Relaxed structures from a DFT study of W on Al's site in GaAl7N8 (Cm)

They can include metastable forms and reference structures, such as a clean host or a free molecule. Learned potentials proposed many of the starting structures, and made any amorphous part.

A periodic cell (Al27Ga4N32W, charge +3), relaxed in DD-RSH-CAM:
64
Lattice="-5.0094 -6.2314 -5.3961 5.0094 -6.2314 5.3961 -5.0098 -6.2314 5.3975" pbc="T T T"
Al -5.018 -7.79 -2.692
Al -2.483 -9.362 -1.81
N -4.387 -9.344 -1.844
N -4.418 -6.232 -1.796
Al -2.542 -6.309 -1.744
N -1.966 -12.458 0.002
N -6.926 -12.444 0.013
N -6.973 -9.361 0.012
N -1.909 -9.35 0.006
Ga -4.885 -9.324 -0.016
N -1.953 -6.229 0.007
Ga -0.002 -6.216 0.005
N -1.902 -3.114 0.011
Al 0.004 -3.133 0.009
W -7.484 -10.895 0.914
N -4.423 -10.935 0.921
Al -2.496 -10.901 0.912
N 0.686 -10.876 0.923
N -4.395 -7.755 0.924
Al -2.494 -7.787 0.915
N 0.613 -7.823 0.922
Al -2.509 -4.669 0.899
N 0.616 -4.643 0.925
N 0.61 -1.588 0.924
N -6.91 -14.016 2.703
Al -5.007 -14.01 2.697
N -1.901 -14.02 2.707
N -6.916 -10.904 2.687
Al -4.903 -10.904 2.726
N -1.904 -10.901 2.7
Al -5.008 -7.795 2.695
N -1.898 -7.797 2.705
Al -0.002 -7.791 2.703
N -1.9 -4.668 2.704
Al 0.006 -4.672 2.694
Al -0.035 -10.904 2.793
Al -2.54 -15.571 3.504
Al -2.513 -6.238 3.503
N -4.419 -15.577 3.597
N -4.391 -12.464 3.564
Al -2.492 -12.468 3.603
N -4.423 -9.344 3.602
Al -2.514 -9.339 3.599
N 0.625 -9.348 3.56
N -4.387 -6.231 3.558
N 0.588 -6.233 3.593
Al 2.494 -6.212 3.583
Al 2.494 -9.266 3.655
Ga -5.062 -6.326 5.34
Al -5.043 -15.503 5.355
N -1.902 -12.463 5.395
Al 0.001 -12.456 5.414
Ga -0.005 -9.354 5.41
N -1.953 -9.347 5.39
Al 0.11 -6.251 5.385
Al -2.528 -13.933 6.342
Al -2.504 -10.907 6.3
N 0.613 -10.936 6.322
Al -2.529 -7.871 6.341
N 0.611 -7.76 6.319
Al 2.506 -7.795 6.313
N -1.9 -14.012 8.102
N -1.901 -10.907 8.093
Al -0.01 -10.905 8.088

A periodic cell (Al27Ga4N32W, charge +2, net moment 1 μB), relaxed in DD-RSH-CAM:
64
Lattice="-5.0094 -6.2314 -5.3961 5.0094 -6.2314 5.3961 -5.0098 -6.2314 5.3975" pbc="T T T"
Al -5.015 -7.788 -2.699
Al -2.483 -9.361 -1.81
N -4.387 -9.344 -1.846
N -4.428 -6.231 -1.797
Al -2.544 -6.299 -1.746
N -1.968 -12.457 -0.001
N -1.915 -9.352 0.006
N -6.985 -9.303 -0.047
Ga -4.923 -9.313 -0.022
Al -0.024 -9.302 -0.021
N -1.956 -6.238 0.016
Ga -0.006 -6.221 0.004
N -1.9 -3.117 0.016
Al 0.006 -3.12 0.011
W -7.422 -10.866 0.912
N -4.457 -10.933 0.923
Al -2.514 -10.902 0.908
N 0.652 -10.863 0.924
N -4.397 -7.753 0.926
Al -2.497 -7.793 0.919
N 0.611 -7.819 0.92
Al -2.506 -4.675 0.906
N 0.612 -4.64 0.923
N 0.608 -1.579 0.921
N -6.915 -14.02 2.703
Al -5.012 -14.012 2.697
N -1.9 -14.015 2.695
Al -4.935 -10.906 2.741
N -1.908 -10.9 2.696
Al -0.021 -10.896 2.749
Al -5.006 -7.792 2.703
N -1.894 -7.801 2.705
Al 0.003 -7.794 2.701
N -1.902 -4.673 2.708
Al 0.004 -4.674 2.696
N -6.903 -10.942 2.755
Al -2.545 -15.565 3.505
Al -2.502 -6.246 3.542
N -4.43 -15.576 3.594
N -4.385 -12.468 3.566
Al -2.487 -12.465 3.598
N -4.417 -9.342 3.605
Al -2.511 -9.343 3.6
N 0.628 -9.348 3.564
Al 2.505 -9.299 3.65
N -4.385 -6.232 3.561
N 0.598 -6.234 3.587
Al 2.499 -6.222 3.585
N -1.903 -12.453 5.396
Al 0 -12.453 5.409
N -1.953 -9.353 5.393
Ga -0.003 -9.355 5.408
N -1.872 -6.265 5.396
Al 0.079 -6.263 5.379
Ga 4.982 -6.265 5.368
Al -2.525 -13.941 6.326
Al -2.506 -10.904 6.302
N 0.615 -10.937 6.322
Al -2.523 -7.846 6.322
N 0.619 -7.766 6.321
Al 2.51 -7.791 6.305
N -1.899 -14.025 8.097
N -1.9 -10.912 8.094
Al -0.006 -10.909 8.091

A periodic cell (Al27Ga4N32W, charge +1, net moment 2 μB), relaxed in DD-RSH-CAM:
64
Lattice="-5.0094 -6.2314 -5.3961 5.0094 -6.2314 5.3961 -5.0098 -6.2314 5.3975" pbc="T T T"
Al -5.009 -7.785 -2.701
N -4.377 -9.342 -1.854
Al -2.482 -9.352 -1.809
N -4.427 -6.23 -1.793
Al -2.536 -6.267 -1.748
N -6.946 -9.245 -0.059
N -1.977 -12.456 -0.004
N -1.922 -9.353 0.001
Ga -4.967 -9.295 -0.032
Al -0.009 -9.335 -0.007
N -1.955 -6.237 0.024
Ga -0.007 -6.229 0.005
N -1.902 -3.108 0.028
Al 0.002 -3.115 0.011
W -7.342 -10.911 0.913
N -4.497 -10.934 0.92
Al -2.531 -10.902 0.904
N 0.615 -10.869 0.919
Al -2.499 -7.797 0.912
N 0.607 -7.822 0.919
N -4.391 -7.746 0.929
Al -2.503 -4.67 0.913
N 0.608 -4.642 0.922
N 0.606 -1.582 0.919
N -6.914 -14.008 2.701
Al -5.01 -14.011 2.7
N -1.895 -14.009 2.693
N -1.915 -10.9 2.692
Al -0.01 -10.902 2.712
Al -5.011 -7.792 2.702
N -1.894 -7.809 2.692
Al 0.002 -7.797 2.696
N -1.903 -4.669 2.716
Al 0.003 -4.671 2.699
N -6.879 -10.91 2.833
Al -4.96 -10.905 2.757
Al -2.536 -15.553 3.539
Al -2.507 -6.258 3.54
N -4.429 -15.574 3.593
N -4.376 -12.471 3.57
Al -2.482 -12.462 3.6
N -4.409 -9.336 3.609
Al -2.508 -9.347 3.598
N 0.618 -9.348 3.564
N -4.395 -6.233 3.558
N 0.6 -6.235 3.58
Al 2.5 -6.224 3.584
Al 2.502 -9.311 3.651
N -1.872 -6.339 5.339
Al 0.002 -12.451 5.41
N -1.902 -12.446 5.4
N -1.954 -9.366 5.395
Ga -0.005 -9.357 5.405
Al 0.054 -6.277 5.369
Ga 4.99 -6.238 5.386
Al -2.523 -13.96 6.311
Al -2.509 -10.908 6.305
N 0.618 -10.935 6.324
Al -2.523 -7.846 6.31
N 0.62 -7.769 6.323
Al 2.51 -7.785 6.308
N -1.904 -14.024 8.098
N -1.898 -10.908 8.095
Al -0.002 -10.907 8.095

A periodic cell (Al27Ga4N32W, net moment 3 μB), relaxed in DD-RSH-CAM:
64
Lattice="-5.0094 -6.2314 -5.3961 5.0094 -6.2314 5.3961 -5.0098 -6.2314 5.3975" pbc="T T T"
Al -5.01 -7.786 -2.694
Al -2.486 -9.355 -1.806
N -4.38 -9.347 -1.848
N -4.443 -6.231 -1.78
Al -2.532 -6.247 -1.824
N -6.956 -9.261 -0.057
Ga -5.022 -9.326 -0.017
N -1.926 -9.348 -0.003
Al -0.022 -9.313 -0.023
N -1.968 -6.241 -0.001
Ga -0.019 -6.228 -0.005
N -1.899 -3.101 0.031
Al 0.008 -3.114 0.01
N -4.444 -10.938 0.924
Al -2.515 -10.897 0.908
N 0.499 -10.848 0.912
N -4.398 -7.757 0.929
Al -2.509 -7.795 0.894
N 0.61 -7.815 0.911
Al -2.502 -4.674 0.896
N 0.609 -4.643 0.917
N 0.598 -1.59 0.921
W -7.512 -11.068 1.014
N -6.885 -14.041 2.72
Al -4.998 -14.015 2.7
N -1.895 -14.006 2.692
Al -4.942 -10.893 2.748
N -1.925 -10.895 2.711
Al -0.031 -10.91 2.725
Al -5.003 -7.787 2.702
N -1.888 -7.811 2.673
Al 0.008 -7.796 2.686
N -1.898 -4.665 2.691
Al 0.003 -4.669 2.694
N -6.825 -10.872 2.884
Al -2.48 -6.25 3.529
N -4.414 -15.576 3.59
Al -2.513 -15.561 3.572
N -4.368 -12.47 3.568
Al -2.479 -12.465 3.611
N -4.395 -9.323 3.614
Al -2.503 -9.331 3.612
N 0.626 -9.349 3.559
Al 2.524 -9.301 3.649
N -4.38 -6.228 3.562
N 0.614 -6.233 3.566
Al 2.505 -6.224 3.575
N -1.82 -6.355 5.279
Al -0.001 -12.459 5.416
N -1.904 -12.441 5.412
N -1.959 -9.344 5.411
Ga -0.014 -9.346 5.406
Al 0.066 -6.26 5.363
Ga 4.977 -6.253 5.389
N 3.027 -6.228 5.387
Al -2.506 -13.995 6.293
Al -2.506 -10.897 6.305
N 0.616 -10.932 6.321
Al -2.514 -7.766 6.33
N 0.628 -7.765 6.319
Al 2.512 -7.785 6.312
N -1.895 -14.012 8.097
N -1.892 -10.909 8.096
Al 0.007 -10.902 8.097

A periodic cell (Al27Ga4N32W, charge -1), relaxed in DD-RSH-CAM:
64
Lattice="-5.0094 -6.2314 -5.3961 5.0094 -6.2314 5.3961 -5.0098 -6.2314 5.3975" pbc="T T T"
Al -5.019 -7.796 -2.695
Al -2.485 -9.35 -1.799
N -4.375 -9.349 -1.847
Al -2.552 -6.25 -1.755
N -4.446 -6.241 -1.789
N -6.964 -9.133 -0.126
Ga -9.982 -12.43 0.012
N -1.893 -9.355 -0.006
Ga -5.046 -9.328 -0.017
N -1.975 -6.254 0.036
Ga -0.028 -6.226 -0.007
N -1.917 -3.096 0.04
Al -0.014 -3.113 0.005
W -7.02 -10.919 0.914
N -4.417 -10.949 0.933
Al -2.513 -10.902 0.905
N 0.655 -10.86 0.915
N -4.396 -7.757 0.924
Al -2.509 -7.82 0.905
N 0.586 -7.798 0.928
Al -2.512 -4.674 0.908
N 0.586 -4.641 0.927
N 0.588 -1.594 0.925
N -6.925 -14.009 2.702
Al -5.022 -13.995 2.69
N -1.902 -14.001 2.677
Al -5.01 -10.903 2.74
N -1.887 -10.9 2.699
Al 0.038 -10.897 2.672
Al -5.022 -7.806 2.693
N -1.904 -7.817 2.678
Al -0.011 -7.787 2.702
N -1.92 -4.67 2.711
Al -0.014 -4.67 2.718
N -6.863 -10.914 2.972
Al -2.554 -15.541 3.548
N -4.412 -6.237 3.54
N -4.45 -15.57 3.57
N -4.367 -12.469 3.572
Al -2.478 -12.457 3.599
Al -2.506 -9.352 3.597
N -4.401 -9.335 3.611
N 0.602 -9.334 3.573
Al 2.488 -9.331 3.647
Al -2.524 -6.269 3.556
N 0.608 -6.228 3.581
Al 2.501 -6.228 3.594
N -1.864 -6.456 5.273
Al -4.964 -15.589 5.406
Al -0.011 -12.463 5.41
N -1.915 -12.428 5.411
N -1.97 -9.38 5.404
Ga -0.023 -9.342 5.406
Al -0.005 -6.255 5.377
N 3.064 -6.222 5.385
Al -2.544 -13.969 6.299
Al -2.528 -10.906 6.311
N 0.608 -10.934 6.313
Al -2.542 -7.83 6.299
N 0.623 -7.763 6.319
Al 2.507 -7.764 6.301
N -1.916 -14.026 8.099
N -1.905 -10.91 8.095
Al -0.008 -10.908 8.089

A periodic cell (Al27Ga4N32W, charge -2, net moment 5 μB), relaxed in DD-RSH-CAM:
64
Lattice="-5.0094 -6.2314 -5.3961 5.0094 -6.2314 5.3961 -5.0098 -6.2314 5.3975" pbc="T T T"
Al -5.017 -7.791 -2.708
N -4.37 -9.352 -1.881
Al -2.527 -6.212 -1.861
Al -7.522 -9.369 -1.794
Al -2.492 -9.336 -1.83
N -4.453 -6.239 -1.775
Al -2.494 -3.134 -1.843
N -6.853 -9.204 -0.1
Ga -4.967 -9.353 -0.018
N -1.957 -9.294 -0.041
Al -0.051 -9.307 -0.029
N -1.977 -6.235 -0.017
Ga -0.029 -6.225 -0.027
N -1.915 -3.108 -0.006
W -7.759 -10.97 0.897
N -4.321 -10.934 0.909
Al -2.384 -10.895 0.906
N 0.145 -10.842 0.922
N -4.389 -7.75 0.925
Al -2.516 -7.774 0.894
N 0.595 -7.804 0.9
Al -2.507 -4.67 0.873
N 0.606 -4.645 0.895
N 0.587 -1.615 0.904
N -6.895 -14.023 2.697
Al -5.003 -14.009 2.685
N -1.898 -14.021 2.681
Al -4.941 -10.908 2.696
Al -0.045 -10.898 2.736
Al -5.008 -7.798 2.686
N -1.901 -7.794 2.672
Al -0.006 -7.792 2.686
N -1.891 -4.669 2.658
Al 0.003 -4.672 2.674
N -1.948 -10.898 2.769
N -6.764 -10.906 2.882
N -4.397 -6.246 3.528
N 0.626 -6.226 3.545
N -4.431 -15.566 3.576
N -4.36 -12.485 3.56
Al -2.483 -12.483 3.618
N -4.393 -9.325 3.597
Al -2.509 -9.321 3.615
N 0.602 -9.338 3.581
Al -2.482 -6.207 3.608
Al 2.507 -6.238 3.567
N -1.732 -6.403 5.278
N -1.916 -12.453 5.425
Al -0.015 -12.47 5.416
Al -5.024 -9.356 5.377
N -1.971 -9.345 5.421
Ga -0.024 -9.329 5.411
Ga -5.023 -6.251 5.372
N 3.021 -6.263 5.359
Al 0.087 -6.238 5.377
Al -2.51 -14.057 6.298
Al -2.511 -10.903 6.298
N 0.607 -10.932 6.315
N 0.645 -7.77 6.326
Al 2.517 -7.799 6.294
Al -2.511 -7.728 6.303
N -1.892 -14.016 8.091
N -1.891 -10.906 8.09
Al 0.008 -10.906 8.096

A periodic cell (Al27Ga4N32W, charge -3), relaxed in DD-RSH-CAM:
64
Lattice="-5.0094 -6.2314 -5.3961 5.0094 -6.2314 5.3961 -5.0098 -6.2314 5.3975" pbc="T T T"
Al -5.042 -7.84 -2.637
N -4.393 -9.359 -1.77
Al -2.49 -9.355 -1.741
N -4.463 -6.289 -1.743
Al -2.582 -6.265 -1.735
N -1.767 -9.287 -0.025
Al -5.052 -6.301 0.039
Ga -0.084 -6.207 0.016
Al -0.058 -3.151 0.019
N -2.024 -6.246 0.054
N -1.964 -3.125 0.068
Al -5.031 -12.285 0.151
Ga -4.956 -9.633 0.185
W -7.043 -10.852 0.89
Al -2.071 -10.913 0.942
Al -2.507 -7.856 0.911
N -4.409 -7.814 0.924
Al -2.573 -4.69 0.927
N -3.857 -11.009 1.016
N 0.312 -10.938 0.975
N 0.502 -7.71 1.029
N 0.545 -4.644 0.976
N 0.559 -1.66 0.971
Al -5.033 -10.934 2.532
N -6.973 -14.012 2.716
Al -5.079 -13.982 2.682
N -1.934 -14.02 2.713
Al -5.062 -7.862 2.675
N -1.956 -7.842 2.719
N -1.964 -4.685 2.718
Al 0.03 -10.923 2.783
Al -0.068 -7.761 2.783
Al -0.048 -4.667 2.796
N -6.993 -10.922 2.942
N -1.827 -10.916 2.87
N -4.529 -15.583 3.466
Al -2.645 -15.564 3.53
N -4.442 -6.268 3.512
N -4.427 -12.475 3.596
Al -2.534 -12.462 3.629
N -4.463 -9.377 3.625
Al -2.564 -9.39 3.628
N 0.584 -9.319 3.614
Al -2.562 -6.285 3.572
Al 2.445 -6.246 3.647
Al 2.464 -9.338 3.67
N 0.55 -6.217 3.671
N -2.677 -15.474 5.338
N -2.012 -6.425 5.318
Al -4.761 -15.561 5.409
N -2.011 -9.389 5.446
Ga -0.061 -9.324 5.436
Ga -4.96 -6.302 5.39
N 3.137 -6.333 5.358
N -1.953 -12.474 5.452
N 0.546 -10.964 6.31
Al -2.572 -10.927 6.342
Al -2.581 -7.844 6.329
Al 2.464 -7.762 6.317
N 0.576 -7.739 6.326
Al -2.638 -13.97 6.356
N -1.961 -14.035 8.12
N -1.961 -10.935 8.123
Al -0.072 -10.935 8.086

A periodic cell (Al27Ga4N32W, charge -1, net moment 2 μB), relaxed in DD-RSH-CAM:
64
Lattice="-5.0094 -6.2314 -5.3961 5.0094 -6.2314 5.3961 -5.0098 -6.2314 5.3975" pbc="T T T"
Al -5.005 -7.788 -2.691
Al -7.506 -9.351 -1.802
N -4.381 -9.344 -1.849
Al -2.503 -9.331 -1.823
N -4.43 -6.219 -1.778
Al -2.504 -6.221 -1.814
Al -2.478 -3.13 -1.82
Al -4.931 -12.448 0.005
Ga -4.989 -9.373 0.001
N -6.912 -9.325 -0.043
N -1.965 -9.276 -0.03
Al -0.096 -9.204 -0.033
Al -5.012 -6.234 0.03
N -1.969 -6.217 0.004
Ga -0.016 -6.196 -0.001
N -1.901 -3.112 0
Al 0 -3.127 0.002
W -8 -10.943 0.898
N -4.313 -10.93 0.925
Al -2.389 -10.882 0.919
N -4.405 -7.761 0.921
Al -2.529 -7.762 0.915
N 0.609 -7.765 0.918
Al -2.506 -4.659 0.902
N 0.621 -4.636 0.92
N 0.618 -1.644 0.937
N 0.162 -10.685 1.03
N -6.898 -14.01 2.702
Al -4.998 -13.998 2.694
N -1.89 -14.012 2.706
Al -4.976 -10.907 2.684
Al -5.01 -7.797 2.689
N -1.888 -7.795 2.693
Al 0.015 -7.778 2.71
N -1.888 -4.665 2.686
Al 0.015 -4.667 2.698
N -6.845 -10.926 2.757
N -1.961 -10.891 2.786
Al -0.095 -10.858 2.851
N -4.369 -6.249 3.503
N -4.42 -15.561 3.602
N -4.383 -12.466 3.573
Al -2.503 -12.474 3.627
N -4.418 -9.334 3.605
Al -2.528 -9.317 3.627
N 0.621 -9.316 3.62
Al -2.458 -6.221 3.616
N 0.639 -6.217 3.581
Al 2.531 -6.228 3.596
N -1.759 -6.306 5.346
N -1.905 -12.467 5.424
N -1.951 -9.341 5.421
Ga -0.001 -9.309 5.441
Ga -4.921 -6.268 5.375
N 3.111 -6.234 5.389
Al -2.497 -14.052 6.307
Al -2.497 -10.902 6.311
N 0.611 -10.924 6.327
Al 2.547 -7.779 6.302
Al -2.487 -7.741 6.298
N 0.665 -7.746 6.342
N -1.894 -14.019 8.1
N -1.884 -10.898 8.104
Al 0.013 -10.904 8.106

A periodic cell (Al27Ga4N32W, charge -3, net moment 2 μB), relaxed in DD-RSH-CAM:
64
Lattice="-5.0094 -6.2314 -5.3961 5.0094 -6.2314 5.3961 -5.0098 -6.2314 5.3975" pbc="T T T"
Al -5.022 -7.837 -2.649
N -4.357 -9.352 -1.791
N -4.452 -6.275 -1.76
Al -2.557 -6.275 -1.758
Al -2.51 -3.15 -1.786
Al -2.471 -9.367 -1.742
N -1.823 -9.341 0.018
Al -5.03 -6.304 0.033
N -2.015 -6.266 0.044
Ga -0.081 -6.209 0.032
N -1.95 -3.129 0.045
Al -0.045 -3.133 0.034
Al -5.05 -12.377 0.068
Ga -5.028 -9.567 0.152
W -7.193 -10.639 0.772
N -4.375 -7.795 0.94
Al -2.492 -7.848 0.935
Al -2.557 -4.706 0.906
Al -2.278 -10.932 0.961
N 0.437 -10.913 0.97
N 0.558 -4.636 0.973
N 0.577 -1.633 0.959
N -4.087 -11.085 1.061
N 0.473 -7.696 1.059
N -6.951 -14.032 2.728
Al -5.067 -14.009 2.683
N -1.918 -14.033 2.693
Al -5.024 -10.919 2.68
Al 0.017 -10.923 2.745
Al -5.044 -7.848 2.683
N -1.952 -4.696 2.689
N -1.863 -10.926 2.827
N -1.95 -7.835 2.752
Al -0.067 -7.775 2.796
Al -0.043 -4.655 2.794
N -6.884 -10.979 2.935
N -4.564 -15.609 3.436
Al -2.66 -15.583 3.482
N -4.408 -12.504 3.616
Al -2.518 -12.498 3.642
N -4.44 -9.366 3.644
Al -2.542 -9.381 3.647
N 0.602 -9.347 3.605
N -4.42 -6.268 3.55
Al -2.53 -6.262 3.634
N 0.563 -6.218 3.659
Al 2.456 -6.245 3.653
N -2.824 -15.33 5.244
Al -4.788 -15.547 5.402
Ga -0.04 -9.354 5.436
N -1.909 -6.444 5.374
Ga -4.976 -6.255 5.416
N 3.103 -6.29 5.393
N -1.933 -12.472 5.457
N -1.992 -9.401 5.452
N 0.565 -10.98 6.308
Al -2.561 -10.931 6.346
Al -2.551 -7.836 6.344
N 0.588 -7.761 6.321
Al 2.474 -7.78 6.305
Al -2.645 -13.953 6.388
N -1.954 -10.953 8.124
Al -0.067 -10.962 8.08
N -1.942 -14.013 8.151

A periodic cell (Al27Ga4N32W, charge -2, net moment 1 μB), relaxed in DD-RSH-CAM:
64
Lattice="-5.0094 -6.2314 -5.3961 5.0094 -6.2314 5.3961 -5.0098 -6.2314 5.3975" pbc="T T T"
Al -5.016 -7.809 -2.693
N -4.37 -9.364 -1.863
Al -2.536 -6.183 -1.923
Al -7.509 -9.377 -1.775
Al -2.493 -9.326 -1.841
Al -2.471 -3.132 -1.833
N -4.461 -6.256 -1.745
N -1.937 -9.278 -0.056
Al -4.937 -12.439 -0.015
Ga -4.975 -9.387 -0.004
N -6.871 -9.312 -0.042
Al -5.016 -6.253 0.04
N -1.98 -6.221 -0.045
Ga -0.031 -6.219 -0.032
N -1.911 -3.122 -0.011
W -8.093 -10.998 0.861
N -4.273 -10.94 0.909
Al -2.32 -10.888 0.91
N -4.385 -7.773 0.918
Al -2.515 -7.766 0.878
N 0.617 -7.781 0.898
Al -2.512 -4.673 0.874
N 0.615 -4.667 0.902
N 0.582 -1.718 0.932
N 0.089 -10.729 1.024
N -6.893 -14.011 2.681
Al -5.003 -13.994 2.666
N -1.901 -14.029 2.7
Al -4.967 -10.904 2.659
Al -5.008 -7.818 2.67
N -1.882 -7.801 2.664
Al 0.018 -7.793 2.687
N -1.888 -4.671 2.658
Al 0.014 -4.679 2.681
N -6.813 -10.877 2.751
N -1.952 -10.9 2.797
Al -0.079 -10.902 2.854
N -4.379 -6.268 3.467
N -4.425 -15.555 3.557
N -4.378 -12.471 3.551
Al -2.5 -12.485 3.622
N -4.403 -9.34 3.594
Al -2.519 -9.317 3.621
N 0.621 -9.33 3.604
Al -2.466 -6.223 3.587
N 0.643 -6.23 3.56
Al 2.532 -6.234 3.581
Al -5.06 -15.467 5.337
N -1.761 -6.301 5.294
N -1.909 -12.466 5.424
Al -5.022 -9.399 5.378
N -1.963 -9.323 5.42
Ga -0.016 -9.308 5.426
Ga -4.918 -6.336 5.361
N 3.114 -6.259 5.369
Al -2.485 -14.067 6.289
Al -2.502 -10.897 6.297
N 0.605 -10.927 6.312
Al 2.543 -7.792 6.294
Al -2.532 -7.673 6.298
N 0.662 -7.743 6.315
N -1.894 -14.02 8.087
N -1.884 -10.902 8.09
Al 0.014 -10.909 8.092

A periodic cell (Al27Ga4N32W, charge -2, net moment 3 μB), relaxed in DD-RSH-CAM:
64
Lattice="-5.0094 -6.2314 -5.3961 5.0094 -6.2314 5.3961 -5.0098 -6.2314 5.3975" pbc="T T T"
Al -5.035 -7.804 -2.694
Al -2.544 -6.22 -1.868
N -4.391 -9.359 -1.845
Al -2.502 -9.341 -1.819
N -4.459 -6.229 -1.793
Ga -9.79 -12.416 0.026
Ga -5.025 -9.354 -0.011
N -1.954 -9.308 -0.028
Al -0.054 -9.278 -0.013
N -6.949 -9.238 -0.046
N -1.994 -6.233 -0.026
Ga -0.044 -6.219 -0.025
N -1.916 -3.118 -0.003
Al -0.024 -3.138 -0.014
W -7.622 -11.192 0.736
N -4.363 -10.934 0.917
Al -2.422 -10.898 0.904
N -4.415 -7.763 0.902
Al -2.534 -7.779 0.89
N 0.593 -7.773 0.903
Al -2.519 -4.669 0.879
N 0.6 -4.656 0.896
N 0.548 -1.687 0.945
N 0.341 -10.694 1.017
N -6.896 -14.032 2.703
Al -5.003 -14.015 2.683
N -1.912 -14.025 2.715
Al -5.006 -10.903 2.697
Al -5.032 -7.805 2.672
N -1.913 -7.794 2.661
Al -0.011 -7.777 2.69
N -1.885 -4.669 2.653
Al 0.01 -4.677 2.68
N -6.874 -10.882 2.814
N -1.951 -10.892 2.751
Al -0.057 -10.866 2.761
N -4.434 -6.257 3.456
N 0.671 -6.224 3.544
N -4.443 -15.573 3.586
Al -2.536 -15.614 3.608
N -4.393 -12.467 3.553
Al -2.503 -12.471 3.608
N -4.422 -9.338 3.589
Al -2.527 -9.318 3.606
N 0.603 -9.313 3.597
Al 2.503 -9.342 3.599
Al -2.52 -6.203 3.603
Al 2.563 -6.23 3.587
N -1.633 -6.489 5.229
Al -0.013 -12.46 5.405
N -1.916 -12.441 5.41
N -1.981 -9.346 5.411
Ga -0.03 -9.309 5.419
Al 0.174 -6.267 5.363
N 3.098 -6.23 5.386
Al -2.523 -14.002 6.294
Al -2.521 -10.895 6.295
N 0.597 -10.921 6.303
N 0.693 -7.775 6.339
Al 2.578 -7.784 6.303
Al -2.554 -7.73 6.308
N -1.913 -14.029 8.082
N -1.902 -10.894 8.082
Al -0.008 -10.907 8.084

A periodic cell (Al27Ga4N32W, net moment 1 μB), relaxed in DD-RSH-CAM:
64
Lattice="-5.0094 -6.2314 -5.3961 5.0094 -6.2314 5.3961 -5.0098 -6.2314 5.3975" pbc="T T T"
Al -5.014 -7.787 -2.704
N -4.369 -9.344 -1.862
Al -2.478 -9.353 -1.81
N -4.441 -6.236 -1.79
Al -2.547 -6.266 -1.747
N -6.929 -9.177 -0.111
N -1.921 -9.356 0
Ga -4.973 -9.287 -0.038
N -1.961 -6.247 0.032
Ga -0.014 -6.231 -0.001
N -1.909 -3.108 0.03
Al -0.006 -3.111 0.009
N -4.502 -10.937 0.922
Al -2.535 -10.906 0.904
N 0.638 -10.866 0.92
W -7.168 -10.838 0.909
Al -2.498 -7.803 0.916
N 0.6 -7.817 0.918
N -4.387 -7.743 0.931
Al -2.505 -4.675 0.913
N 0.598 -4.642 0.922
N 0.595 -1.586 0.919
N -6.919 -14.011 2.701
Al -5.016 -14.007 2.698
N -1.899 -14.006 2.681
N -1.91 -10.902 2.693
Al 0.014 -10.898 2.682
Al -5.016 -7.798 2.702
N -1.896 -7.813 2.69
Al -0.002 -7.797 2.697
N -1.91 -4.673 2.717
Al -0.004 -4.673 2.704
Al -4.989 -10.902 2.764
N -6.87 -10.934 2.907
Al -2.546 -15.549 3.531
N -4.439 -15.573 3.587
N -4.368 -12.473 3.57
Al -2.478 -12.461 3.599
N -4.405 -9.335 3.611
Al -2.505 -9.349 3.6
N 0.608 -9.346 3.57
Al 2.492 -9.338 3.643
Al -2.516 -6.265 3.57
N -4.404 -6.237 3.552
N 0.603 -6.233 3.579
Al 2.5 -6.231 3.589
N -1.873 -6.395 5.32
Ga -4.998 -18.669 5.402
Al -5 -15.592 5.406
Al -0.004 -12.452 5.41
N -1.907 -12.438 5.406
N -1.961 -9.374 5.402
Ga -0.013 -9.351 5.408
Al 0.006 -6.278 5.366
N 3.039 -6.226 5.389
Al -2.532 -13.961 6.306
Al -2.518 -10.907 6.307
N 0.615 -10.934 6.323
Al -2.534 -7.832 6.299
N 0.621 -7.766 6.324
Al 2.508 -7.78 6.299
N -1.91 -14.034 8.096
N -1.901 -10.913 8.094
Al -0.003 -10.91 8.097
